Relaxed structures from a DFT study of a (100) superlattice of rutile TiO2 and SiO2; 5 and 1 cation planes in turn, stress-free

They can include metastable forms, forms that only their symmetry keeps from distorting, and reference structures, such as a clean host or a free molecule. Many lattices were held, and may come from another functional. Learned potentials proposed many of the starting structures, and made any amorphous part.

A crystal, started in the rutile structure (Ti5SiO12), relaxed in PBEsol with the lattice free:
{"group": "P2/m", "cell": {"a": 4.518, "b": 2.895, "c": 13.659, "beta": 90.41}, "sites": [["O", "2m", 0.283, 0, 0.5902], ["O", "2m", 0.2929, 0, 0.9355], ["O", "2m", 0.3154, 0, 0.2772], ["O", "2n", 0.1815, 0.5, 0.4399], ["O", "2n", 0.1914, 0.5, 0.7636], ["O", "2n", 0.2095, 0.5, 0.1066], ["Si", "1c", 0, 0, 0.5], ["Ti", "1e", 0.5, 0.5, 0], ["Ti", "2m", 0.0006, 0, 0.1707], ["Ti", "2n", 0.4986, 0.5, 0.3438]]}

A crystal, started in the rutile structure (Ti5SiO12), relaxed in r2SCAN+rVV10 with the lattice free:
{"group": "P2/m", "cell": {"a": 4.504, "b": 2.904, "c": 13.632, "beta": 90.45}, "sites": [["O", "2m", 0.2815, 0, 0.5898], ["O", "2m", 0.2919, 0, 0.9357], ["O", "2m", 0.315, 0, 0.2776], ["O", "2n", 0.1817, 0.5, 0.4402], ["O", "2n", 0.1919, 0.5, 0.7634], ["O", "2n", 0.2103, 0.5, 0.107], ["Si", "1c", 0, 0, 0.5], ["Ti", "1e", 0.5, 0.5, 0], ["Ti", "2m", 0.0012, 0, 0.171], ["Ti", "2n", 0.4994, 0.5, 0.3441]]}

A crystal, started in the rutile structure (Ti5SiO12), relaxed in LDA with the lattice free:
{"group": "P2/m", "cell": {"a": 4.477, "b": 2.875, "c": 13.548, "beta": 90.39}, "sites": [["O", "2m", 0.2838, 0, 0.5903], ["O", "2m", 0.2918, 0, 0.9356], ["O", "2m", 0.3128, 0, 0.277], ["O", "2n", 0.1815, 0.5, 0.4398], ["O", "2n", 0.1937, 0.5, 0.7636], ["O", "2n", 0.2101, 0.5, 0.1067], ["Si", "1c", 0, 0, 0.5], ["Ti", "1e", 0.5, 0.5, 0], ["Ti", "2m", 0.0009, 0, 0.1708], ["Ti", "2n", 0.4987, 0.5, 0.3434]]}
